Relaxed structures: P-62m Pd2Si(11-21) on P3121 GaPO4(10-10)

2 cells of Pd2Si(11-21) on 2 of GaPO4(10-10), with [11-2-6] along [1-210]; the film is strained by +1.8% and −1.5% in the plane and +0.4% along its normal. The learned potential PET-MAD placed the film on the substrate, for up to three pairs of terminations. DFT then relaxed up to 6 Å on each side of the interface, with the rest of the substrate held and the rest of the film rigid, and the same atoms of each slab alone.

The interface (30 Ga, 120 O, 30 P, 60 Pd and 30 Si atoms), relaxed in r2SCAN+rVV10:
270
Lattice="9.6847 0 0 0 11.0317 0 0 0 50.4" pbc="T T F"
O 4.493 2.232 7.672
O 9.335 2.232 7.672
O 2.364 1.399 8.807
O 7.206 1.399 8.807
P 3.863 1.833 8.916
P 8.705 1.833 8.916
O 4.492 0.606 9.705
O 9.335 0.606 9.705
Ga 1.389 0.32 9.789
Ga 6.232 0.32 9.789
O 3.915 2.981 10.024
O 8.757 2.981 10.024
O 3.603 8.827 9.989
O 8.446 8.827 9.989
O 1.82 10.299 11.138
O 6.662 10.299 11.138
P 2.81 9.055 11.192
P 7.653 9.055 11.192
O 1.912 7.865 11.618
O 6.754 7.865 11.618
Ga 3.429 2.827 11.702
Ga 8.271 2.827 11.702
O 1.737 2.086 11.865
O 6.58 2.086 11.865
O 3.676 9.445 12.477
O 8.518 9.445 12.477
O 3.671 4.29 12.682
O 8.513 4.29 12.682
O 4.412 1.424 12.896
O 9.254 1.424 12.896
O 4.296 6.685 13.003
O 9.138 6.685 13.003
Ga 1.127 7.382 13.144
Ga 5.97 7.382 13.144
P 1.09 1.75 13.221
P 5.932 1.75 13.221
P 3.524 5.516 13.595
P 8.367 5.516 13.595
Ga 3.424 10.819 13.569
Ga 8.266 10.819 13.569
O 2.058 5.906 13.778
O 6.9 5.906 13.778
O 1.767 0.549 13.867
O 6.61 0.549 13.867
O 1.188 2.978 14.111
O 6.03 2.978 14.111
O 1.146 8.8 14.329
O 5.988 8.8 14.329
O 4.077 5.123 14.977
O 8.92 5.123 14.977
O 4.194 10.399 15.168
O 9.036 10.399 15.168
Ga 0.229 3.677 15.501
Ga 5.072 3.677 15.501
P 0.236 9.193 15.501
P 5.078 9.193 15.501
O 4.194 7.987 15.834
O 9.036 7.987 15.834
O 4.077 2.231 16.025
O 8.92 2.231 16.025
O 1.139 9.586 16.673
O 5.982 9.586 16.673
O 1.246 4.31 16.869
O 6.089 4.31 16.869
O 2.047 1.446 17.197
O 6.889 1.446 17.197
O 1.823 6.722 17.203
O 6.666 6.722 17.203
P 3.514 1.839 17.393
P 8.356 1.839 17.393
Ga 3.517 7.354 17.399
Ga 8.36 7.354 17.399
Ga 1.096 0 17.796
Ga 5.938 0 17.796
P 1.093 5.516 17.802
P 5.935 5.516 17.802
O 4.245 0.633 17.992
O 9.087 0.633 17.992
O 4.468 5.908 17.998
O 9.31 5.908 17.998
O 3.667 3.044 18.326
O 8.51 3.044 18.326
O 3.561 8.8 18.522
O 8.403 8.8 18.522
O 1.656 5.123 19.17
O 6.498 5.123 19.17
O 1.773 10.399 19.361
O 6.615 10.399 19.361
Ga 2.65 3.677 19.694
Ga 7.493 3.677 19.694
P 2.657 9.193 19.694
P 7.499 9.193 19.694
O 1.773 7.987 20.027
O 6.615 7.987 20.027
O 1.656 2.231 20.218
O 6.498 2.231 20.218
O 3.561 9.586 20.866
O 8.403 9.586 20.866
O 3.667 4.31 21.063
O 8.51 4.31 21.063
O 4.468 1.446 21.39
O 9.31 1.446 21.39
O 4.245 6.722 21.396
O 9.087 6.722 21.396
P 1.093 1.839 21.587
P 5.935 1.839 21.587
Ga 1.096 7.354 21.593
Ga 5.938 7.354 21.593
Ga 3.517 0 21.99
Ga 8.36 0 21.99
P 3.514 5.516 21.995
P 8.356 5.516 21.995
O 1.823 0.633 22.186
O 6.666 0.633 22.186
O 2.047 5.908 22.192
O 6.889 5.908 22.192
O 1.246 3.044 22.519
O 6.089 3.044 22.519
O 1.139 8.8 22.716
O 5.982 8.8 22.716
O 4.077 5.123 23.364
O 8.92 5.123 23.364
O 4.194 10.399 23.555
O 9.036 10.399 23.555
Ga 0.229 3.677 23.888
Ga 5.072 3.677 23.888
P 0.236 9.193 23.888
P 5.078 9.193 23.888
O 4.194 7.987 24.221
O 9.036 7.987 24.221
O 4.077 2.231 24.412
O 8.92 2.231 24.412
O 6.114 4.468 25.146
O 1.131 9.572 25.074
O 6.001 9.596 25.056
O 1.257 4.447 25.156
O 1.752 6.883 25.503
O 2.062 1.393 25.567
O 6.91 1.414 25.639
O 6.623 6.91 25.558
P 3.527 1.779 25.769
P 8.385 1.794 25.789
Ga 3.417 7.612 25.836
Ga 8.3 7.629 25.89
P 1.09 5.642 26.088
P 5.969 5.646 26.103
O 4.29 0.598 26.345
O 9.139 0.594 26.347
Ga 1.159 10.974 26.284
Ga 5.98 10.969 26.299
O 4.42 5.93 26.358
O 9.241 5.925 26.372
O 3.684 2.964 26.716
O 8.58 2.99 26.73
O 3.706 8.95 26.951
O 8.46 8.809 27.244
Ga 3.404 4.561 27.417
O 1.719 5.242 27.414
O 6.596 5.232 27.428
Ga 8.277 4.531 27.561
O 1.899 10.499 27.821
O 6.762 10.53 27.858
P 2.872 9.351 28.278
P 7.53 9.318 28.431
O 1.984 8.097 28.495
O 6.609 8.204 28.846
O 4.1 4.401 29.01
O 8.905 4.38 29.207
O 9.381 6.827 29.361
O 3.759 9.773 29.367
O 8.395 9.833 29.61
O 4.575 6.76 29.715
P 3.788 5.515 30.05
P 8.667 5.676 30.064
O 2.296 5.772 30.117
Ga 1.348 7.485 30.143
O 7.173 5.863 30.205
Ga 6.124 7.494 30.588
O 4.339 4.814 31.318
O 9.366 5.367 31.412
Si 8.515 9.758 31.386
Pd 0.613 8.384 32.274
Pd 5.108 9.21 32.354
Si 3.055 8.101 32.473
Pd 0.082 0.438 32.587
Si 8.107 2.25 32.582
Pd 0.442 3.44 32.631
Pd 7.531 7.962 32.626
Pd 7.038 0.164 32.718
Pd 5.641 2.629 32.675
Pd 2.556 10.387 32.7
Pd 2.821 2.15 32.922
Si 3.789 4.297 32.863
Si 4.591 0.506 32.964
Pd 7.446 4.707 32.971
Si 9.253 6.296 33.012
Pd 5.008 6.504 32.957
Pd 2.09 6.099 33.35
Si 0.742 9.943 34.411
Si 5.778 8.11 34.53
Si 0.909 2.388 34.608
Si 5.727 4.44 34.564
Pd 7.602 2.804 34.882
Pd 2.786 8.547 34.895
Pd 7.745 9.503 34.923
Pd 2.718 3.929 34.993
Pd 0.021 4.803 35.02
Pd 0.17 7.669 35.027
Pd 5.01 10.303 35.035
Pd 4.879 2.114 35.195
Pd 7.329 6.418 35.182
Pd 2.471 0.51 35.252
Pd 9.333 0.694 35.593
Pd 4.468 6.239 35.625
Si 6.856 0.657 35.684
Si 1.978 6.23 35.753
Si 8.276 4.403 36.92
Si 8.319 8.054 36.916
Si 3.471 2.532 37.042
Si 3.494 9.908 36.978
Pd 0.699 2.907 37.109
Pd 5.608 4.075 37.062
Pd 5.548 8.431 37.119
Pd 0.736 9.561 37.111
Pd 7.663 2.165 37.527
Pd 2.826 4.77 37.528
Pd 2.821 7.681 37.527
Pd 7.669 10.286 37.528
Pd 5.179 0.703 37.584
Pd 0.337 6.218 37.584
Pd 2.379 0.704 38.055
Si 9.563 0.711 38.073
Si 4.721 6.227 38.073
Pd 7.221 6.22 38.055
Si 6.034 2.546 39.243
Si 1.196 4.39 39.243
Si 1.191 8.062 39.243
Si 6.038 9.905 39.243
Pd 3.329 2.922 39.563
Pd 8.166 4.005 39.572
Pd 8.172 8.438 39.563
Pd 3.324 9.521 39.572
Pd 7.788 0.713 39.947
Pd 0.584 2.168 39.859
Pd 5.422 4.767 39.862
Pd 2.946 6.229 39.947
Pd 5.426 7.684 39.859
Pd 0.58 10.283 39.862
Pd 4.95 0.708 40.314
Pd 0.107 6.224 40.314
Si 2.496 0.709 40.545
Si 7.338 6.225 40.545
Pd 6.186 2.852 41.734
Pd 1.344 4.082 41.731
Pd 1.344 8.368 41.734
Pd 6.186 9.598 41.731
Si 8.849 2.559 41.778
Si 4.009 4.375 41.786
Si 4.007 8.075 41.778
Si 8.851 9.891 41.786
Pd 0.796 0.711 42.235
Pd 5.638 6.227 42.235
Pd 3.43 2.14 42.301
Pd 8.272 4.793 42.303
Pd 8.273 7.656 42.301
Pd 3.43 10.309 42.303
Si 5.343 0.708 42.702
Pd 7.705 0.708 42.741
Si 0.501 6.223 42.702
Pd 2.863 6.224 42.741

The strained slab of P-62m Pd2Si(11-21) alone (60 Pd and 30 Si atoms), relaxed in r2SCAN+rVV10:
90
Lattice="9.6847 0 0 0 11.0317 0 0 0 24" pbc="T T F"
Si 8.234 2.599 6.884
Pd 5.467 2.943 6.878
Pd 0.54 3.902 6.89
Si 3.525 4.338 6.942
Si 3.391 8.115 6.884
Pd 0.625 8.459 6.878
Pd 5.382 9.418 6.89
Si 8.367 9.853 6.941
Pd 0.171 0.756 7.145
Pd 5.013 6.272 7.144
Pd 2.713 2.152 7.209
Pd 7.517 4.818 7.201
Pd 7.555 7.668 7.209
Pd 2.675 10.334 7.201
Si 4.577 0.692 7.384
Si 9.419 6.208 7.384
Pd 7.03 0.678 7.619
Pd 2.187 6.194 7.62
Si 0.846 2.497 8.837
Si 5.666 4.446 8.815
Si 5.688 8.013 8.837
Si 0.823 9.962 8.815
Pd 7.609 2.971 9.279
Pd 2.784 3.97 9.292
Pd 2.767 8.487 9.279
Pd 7.627 9.486 9.292
Pd 4.926 2.144 9.474
Pd 0.09 4.793 9.472
Pd 0.084 7.66 9.473
Pd 4.932 10.309 9.471
Pd 2.451 0.705 9.649
Pd 7.293 6.221 9.649
Pd 9.301 0.717 9.938
Pd 4.459 6.233 9.938
Si 6.831 0.714 10.087
Si 1.989 6.23 10.087
Si 3.462 2.542 11.335
Si 8.297 4.396 11.325
Si 8.304 8.058 11.335
Si 3.455 9.912 11.325
Pd 0.762 2.862 11.437
Pd 5.602 4.082 11.436
Pd 5.605 8.378 11.437
Pd 0.76 9.598 11.436
Pd 5.183 0.708 11.95
Pd 7.667 2.171 11.893
Pd 2.83 4.776 11.894
Pd 0.34 6.224 11.95
Pd 2.824 7.687 11.893
Pd 7.672 10.291 11.894
Pd 2.382 0.71 12.421
Si 9.567 0.717 12.44
Si 4.724 6.233 12.44
Pd 7.225 6.226 12.421
Si 6.037 2.552 13.609
Si 1.2 4.395 13.609
Si 1.195 8.068 13.609
Si 6.042 9.911 13.609
Pd 3.333 2.928 13.93
Pd 8.17 4.011 13.938
Pd 8.175 8.444 13.93
Pd 3.328 9.526 13.938
Pd 0.588 2.174 14.225
Pd 5.426 4.773 14.228
Pd 5.43 7.69 14.225
Pd 0.583 10.289 14.228
Pd 7.792 0.719 14.313
Pd 2.95 6.234 14.313
Pd 4.953 0.714 14.68
Pd 0.111 6.23 14.68
Si 2.499 0.715 14.911
Si 7.341 6.231 14.911
Si 8.853 2.565 16.145
Pd 6.189 2.858 16.1
Pd 1.348 4.088 16.098
Si 4.01 8.081 16.145
Pd 1.347 8.374 16.1
Pd 6.19 9.604 16.098
Si 4.013 4.381 16.152
Si 8.855 9.896 16.152
Pd 0.8 0.717 16.601
Pd 5.642 6.233 16.601
Pd 3.434 2.145 16.667
Pd 8.275 4.799 16.669
Pd 8.276 7.661 16.667
Pd 3.433 10.315 16.669
Si 5.347 0.713 17.068
Pd 7.709 0.714 17.107
Si 0.504 6.229 17.068
Pd 2.866 6.23 17.107
